Relaxed structures from a DFT study of Ni vacancy in Ni5Al3 (Cmmm)

They can include metastable forms and reference structures, such as a clean host or a free molecule. Learned potentials proposed many of the starting structures, and made any amorphous part.

A periodic cell (Al48Ni79), relaxed in r2SCAN:
127
Lattice="-6.5772 7.4016 -7.4559 -6.5772 -7.4016 7.4559 6.5772 7.4016 7.4559" pbc="T T T"
Al -6.602 5.774 -5.593
Al -6.597 3.731 -3.743
Ni -4.926 5.575 -3.748
Ni -4.927 9.229 -3.748
Al -3.301 2.072 -1.874
Ni -8.054 3.71 -1.871
Ni -5.105 3.754 -1.903
Al -3.266 5.356 -1.883
Al -6.604 5.788 -1.888
Ni -4.758 7.402 -1.883
Ni -1.794 7.402 -1.858
Al -3.266 9.449 -1.883
Al -9.843 2.047 -1.846
Ni -4.934 1.932 -0.059
Al -9.826 0.001 0.015
Ni -0.017 0.001 0.017
Ni -11.504 1.828 0.018
Ni -8.164 1.838 0.016
Ni -1.709 1.826 0.018
Ni -9.848 3.679 0.008
Al -6.578 3.724 -0.013
Ni -3.292 3.731 -0.015
Al -0.02 3.672 0.013
Ni -4.939 5.568 -0.016
Ni -1.636 5.556 0.003
Al -3.286 7.402 -0.005
Ni -4.94 9.236 -0.016
Ni -1.636 9.249 0.003
Ni -3.292 11.073 -0.015
Al -0.02 11.132 0.014
Al -3.483 0.001 0.108
Al -6.419 -1.578 1.863
Ni -11.339 0.001 1.863
Ni -8.287 0.001 1.863
Ni -1.866 0.001 1.863
Al -6.419 1.579 1.863
Al -0.025 1.629 1.863
Al -9.836 2.048 1.863
Al -3.338 2.091 1.863
Ni -8.028 3.689 1.863
Ni -5.115 3.72 1.863
Ni -1.498 3.703 1.863
Ni 1.483 3.679 1.863
Al -3.299 5.349 1.863
Al -6.584 5.772 1.863
Al 0.005 5.755 1.863
Ni -4.769 7.402 1.863
Ni -1.808 7.402 1.863
Al 0.005 9.049 1.863
Al -3.299 9.455 1.863
Ni -1.498 11.102 1.863
Ni 1.483 11.126 1.863
Al -3.483 0.001 3.619
Ni -9.848 -3.677 3.719
Ni -8.164 -1.836 3.711
Ni -1.709 -1.825 3.709
Al -9.826 0.001 3.711
Ni -6.501 0.001 3.747
Ni -0.017 0.001 3.71
Ni -8.164 1.838 3.71
Ni -1.709 1.826 3.709
Ni -9.848 3.679 3.719
Al -6.578 3.724 3.74
Ni -3.292 3.731 3.742
Al -0.02 3.672 3.713
Ni 1.649 5.531 3.715
Ni -4.939 5.568 3.743
Ni -1.636 5.556 3.724
Al -3.286 7.402 3.732
Ni 0.014 7.402 3.721
Al 3.289 7.402 3.73
Ni -4.94 9.236 3.743
Ni -1.636 9.248 3.724
Ni 1.649 9.274 3.715
Ni -3.292 11.073 3.742
Ni -4.933 -1.931 3.785
Ni -4.933 1.932 3.785
Ni -1.876 0.001 5.532
Ni -5.105 -3.753 5.63
Ni -8.054 -3.709 5.598
Al -3.301 -2.07 5.6
Al -6.566 -1.656 5.61
Ni -4.763 0.001 5.605
Al -0.027 1.615 5.568
Al -6.566 1.657 5.61
Al -3.301 2.072 5.6
Ni 1.472 3.649 5.553
Ni -8.054 3.71 5.598
Ni -1.477 3.693 5.585
Ni -5.105 3.754 5.63
Al 3.276 5.331 5.582
Al -3.266 5.356 5.61
Al 0.011 5.746 5.572
Al -6.605 5.788 5.615
Ni -4.758 7.402 5.61
Ni -1.794 7.402 5.585
Ni 1.814 7.402 5.578
Al 0.011 9.059 5.572
Ni 4.701 7.402 5.65
Ni -1.653 -1.848 7.448
Ni -0.019 0.001 7.443
Ni -1.653 1.849 7.448
Al -0.001 3.679 7.443
Ni 1.644 5.471 7.397
Ni 0.077 7.402 7.435
Ni -4.929 -1.871 7.467
Ni -6.564 0.001 7.461
Al -3.288 0.001 7.453
Ni -4.929 1.872 7.467
Ni -3.271 3.725 7.463
Ni -4.926 5.575 7.474
Ni -1.586 5.565 7.472
Ni 4.868 5.577 7.474
Al -3.277 -2.075 9.319
Ni -4.759 0.001 9.319
Ni -1.822 0.001 9.319
Al -0.007 1.631 9.319
Al -3.277 2.077 9.319
Ni -1.45 3.715 9.319
Ni 1.462 3.683 9.319
Al 3.239 5.312 9.319
Al -3.259 5.355 9.319
Ni -1.653 -1.848 11.19
Ni -0.018 0.001 11.195
Ni -1.653 1.849 11.191
Al -0.001 3.679 11.196
Al -0.027 1.615 13.071

A periodic cell (Al48Ni79), relaxed in r2SCAN:
127
Lattice="-6.5772 7.4016 -7.4559 -6.5772 -7.4016 7.4559 6.5772 7.4016 7.4559" pbc="T T T"
Al -6.599 5.787 -5.607
Ni -4.935 5.587 -3.771
Ni -9.846 3.687 -3.716
Ni -3.298 3.713 -3.74
Al -9.838 2.068 -1.854
Ni -5.109 3.76 -1.937
Al -3.297 5.353 -1.876
Al -6.568 5.774 -1.874
Ni -4.759 7.414 -1.881
Ni -1.814 7.4 -1.869
Al -3.283 9.463 -1.876
Al -3.37 2.061 -1.847
Ni -7.993 3.689 -1.839
Al -9.838 0.018 -0.002
Ni -6.497 0.015 -0.002
Al -3.427 0.034 -0.001
Ni -0.02 0.013 -0.002
Ni -1.714 1.841 -0.002
Ni -8.15 1.86 -0.002
Ni -9.845 3.687 -0.002
Al -6.438 3.667 -0.001
Ni -3.367 3.685 -0.001
Al -0.027 3.683 -0.002
Ni -8.188 5.532 -0.001
Ni -1.665 5.539 -0.002
Ni -4.922 5.575 -0.001
Al -3.288 7.41 -0.002
Ni -0.004 7.393 -0.002
Ni -1.642 9.252 -0.002
Ni -3.294 11.095 -0.002
Al -0.005 11.118 -0.002
Ni -11.341 0.018 1.844
Ni -1.872 0.011 1.836
Al -6.495 1.639 1.844
Al -3.37 2.061 1.844
Ni -7.993 3.689 1.836
Ni 1.477 3.682 1.844
Al -6.568 -1.653 1.873
Ni -4.756 -0.059 1.934
Ni -8.346 0.016 1.853
Al -0.026 1.632 1.851
Al -9.838 2.068 1.851
Ni -1.519 3.684 1.853
Ni -5.108 3.76 1.934
Al -3.297 5.353 1.873
Al -0.012 5.747 1.852
Al -6.568 5.775 1.871
Ni -4.759 7.414 1.878
Ni -1.814 7.4 1.866
Al 0.003 9.039 1.855
Al -3.283 9.463 1.873
Ni -1.48 11.105 1.855
Ni 1.479 11.115 1.851
Al -6.591 -3.712 3.746
Ni -8.221 -1.851 3.726
Ni -1.644 -1.851 3.726
Al -9.851 0.01 3.707
Ni -6.567 -0.013 3.737
Ni -0.018 0.013 3.713
Ni -8.194 1.845 3.718
Ni -4.932 1.85 3.739
Ni -1.671 1.855 3.718
Ni 1.645 1.85 3.708
Ni -9.846 3.687 3.713
Ni -3.298 3.713 3.737
Al -0.013 3.69 3.707
Ni 1.648 5.514 3.685
Ni -1.644 5.551 3.726
Al -3.274 7.412 3.746
Ni 0.011 7.389 3.716
Ni -1.617 9.247 3.734
Ni 1.645 9.252 3.714
Al -0.007 11.112 3.703
Ni -4.929 -1.887 3.768
Al -3.28 -0.01 3.75
Al -6.585 3.71 3.75
Ni -4.935 5.587 3.768
Ni 1.821 7.342 5.519
Ni -8.096 -3.717 5.6
Ni -5.1 -3.72 5.609
Al -3.265 -2.087 5.604
Al -6.589 -1.655 5.6
Ni -4.766 -0.013 5.602
Ni -1.807 -0.003 5.598
Al -6.574 1.637 5.598
Al -0.004 1.639 5.58
Al -3.291 2.063 5.598
Ni -8.057 3.703 5.598
Ni -5.098 3.713 5.602
Ni -1.473 3.702 5.587
Ni 1.471 3.687 5.575
Al 3.281 5.327 5.582
Al -3.276 5.355 5.6
Al 0.009 5.749 5.58
Al -6.599 5.787 5.604
Ni -4.764 7.42 5.609
Ni -1.768 7.418 5.599
Ni 4.705 7.413 5.617
Al 0.082 9.041 5.609
Ni -4.932 -5.551 7.454
Ni -4.934 -1.869 7.454
Al -3.282 -0.016 7.454
Ni 0.006 0.007 7.454
Ni -1.645 1.85 7.454
Ni -4.932 1.85 7.454
Ni 1.645 1.85 7.454
Ni -3.283 3.709 7.454
Al 0.001 3.692 7.454
Ni 1.635 5.527 7.454
Ni -4.931 5.569 7.454
Ni -1.622 5.562 7.454
Ni 4.9 5.57 7.454
Al -3.265 -2.087 9.305
Ni -4.766 -0.013 9.306
Ni -1.807 -0.003 9.31
Al -0.005 1.639 9.329
Al -3.291 2.063 9.311
Ni -1.473 3.702 9.321
Ni 1.471 3.687 9.334
Al 3.281 5.327 9.326
Al -3.276 5.355 9.308
Ni -1.644 -1.851 11.182
Al -3.28 -0.01 11.158
Ni -0.019 0.013 11.196
Ni -1.671 1.855 11.19
Ni 1.645 1.85 11.201
Al -0.026 1.632 13.058

A periodic cell (Al48Ni79), relaxed in r2SCAN:
127
Lattice="-6.5772 7.4016 -7.4559 -6.5772 -7.4016 7.4559 6.5772 7.4016 7.4559" pbc="T T T"
Al -6.577 5.756 -5.587
Ni -3.289 3.701 -3.73
Ni -8.213 5.541 -3.724
Ni -4.942 5.541 -3.724
Al -3.32 7.402 -3.715
Al -9.874 2.057 -1.862
Al -3.28 2.057 -1.862
Ni -8.053 3.679 -1.861
Ni -5.101 3.679 -1.861
Al -3.297 5.335 -1.864
Al -6.577 5.747 -1.863
Ni -4.777 7.402 -1.853
Ni -1.818 7.402 -1.867
Al -3.297 9.469 -1.864
Ni -8.209 1.825 -0.002
Ni -4.945 1.825 -0.002
Ni -1.632 1.854 -0.002
Al -6.577 3.667 -0.002
Ni -3.287 3.698 -0.002
Ni -8.214 5.54 -0.002
Ni -4.941 5.54 -0.002
Ni -1.647 5.555 -0.002
Al -3.294 7.402 -0.002
Ni -1.647 9.248 -0.002
Ni -1.632 12.949 -0.002
Al -6.577 -1.576 1.822
Al -6.577 1.576 1.822
Ni -11.352 0 1.863
Ni -8.429 0 1.895
Ni -4.726 0 1.895
Ni -1.802 0 1.862
Al 0 1.646 1.869
Al -9.874 2.057 1.859
Al -3.28 2.057 1.859
Ni -8.053 3.679 1.858
Ni -5.101 3.679 1.858
Ni -1.474 3.707 1.865
Ni 1.474 3.707 1.865
Al -3.297 5.334 1.861
Al -6.577 5.747 1.859
Al 0 5.771 1.866
Ni -4.777 7.402 1.85
Ni -1.818 7.402 1.864
Al 0 9.033 1.866
Al -3.297 9.469 1.861
Ni -1.474 11.096 1.865
Ni 1.474 11.096 1.865
Al -6.577 -3.677 3.717
Ni -8.23 -1.841 3.725
Ni -4.924 -1.841 3.725
Ni -6.577 0 3.71
Al -3.257 0 3.741
Ni 0 0 3.734
Ni -8.23 1.841 3.725
Ni -4.924 1.841 3.725
Ni -1.635 1.861 3.732
Ni 1.635 1.861 3.732
Al -6.577 3.677 3.717
Ni -3.289 3.701 3.726
Al 0 3.725 3.735
Ni -8.213 5.541 3.721
Ni -4.942 5.541 3.721
Ni -1.653 5.56 3.728
Ni 1.653 5.56 3.728
Al -3.32 7.402 3.712
Ni 0 7.402 3.742
Ni -1.653 9.243 3.728
Ni 1.653 9.243 3.728
Al 0 11.079 3.735
Ni -8.051 -3.694 5.587
Ni -5.103 -3.694 5.587
Al -3.28 -2.067 5.592
Al -6.577 -1.631 5.587
Ni -4.759 0 5.589
Ni -1.8 0 5.603
Al -6.577 1.631 5.587
Al 0 1.655 5.593
Al -3.281 2.067 5.592
Ni -8.051 3.694 5.587
Ni -5.103 3.694 5.587
Ni -1.476 3.723 5.595
Ni 1.476 3.723 5.595
Al -3.297 5.344 5.594
Al 3.297 5.344 5.593
Al -6.577 5.756 5.584
Al 0 5.826 5.631
Ni -4.775 7.402 5.59
Ni -1.851 7.402 5.558
Ni 1.851 7.402 5.558
Ni 4.775 7.402 5.59
Al 0 8.977 5.631
Ni -4.945 -5.548 7.454
Al -6.577 -3.692 7.454
Ni -3.29 -3.703 7.454
Ni -4.93 -1.847 7.454
Ni -6.577 0 7.454
Al -3.283 0 7.454
Ni 0 0 7.454
Ni -4.93 1.847 7.454
Ni -1.636 1.862 7.454
Ni 1.636 1.862 7.454
Al -6.577 3.692 7.454
Ni -3.29 3.704 7.454
Al 0 3.735 7.454
Ni 3.29 3.704 7.454
Ni -4.945 5.548 7.454
Ni -1.632 5.577 7.454
Ni 1.632 5.577 7.454
Al -3.291 7.402 7.454
Al 3.291 7.402 7.454
Al -3.281 -2.067 9.316
Ni -4.759 0 9.32
Ni -1.8 0 9.306
Al 0 1.655 9.315
Al -3.28 2.067 9.317
Ni -1.476 3.723 9.314
Ni 1.476 3.723 9.314
Al -3.297 5.344 9.315
Al 3.297 5.344 9.315
Ni -3.289 -3.701 11.182
Al -3.257 0 11.168
Ni 0 0 11.174
Ni -1.635 1.861 11.177
Ni 1.635 1.861 11.177
Ni 3.289 3.701 11.182
Al 0 1.646 13.04
Ni 0 0 14.91
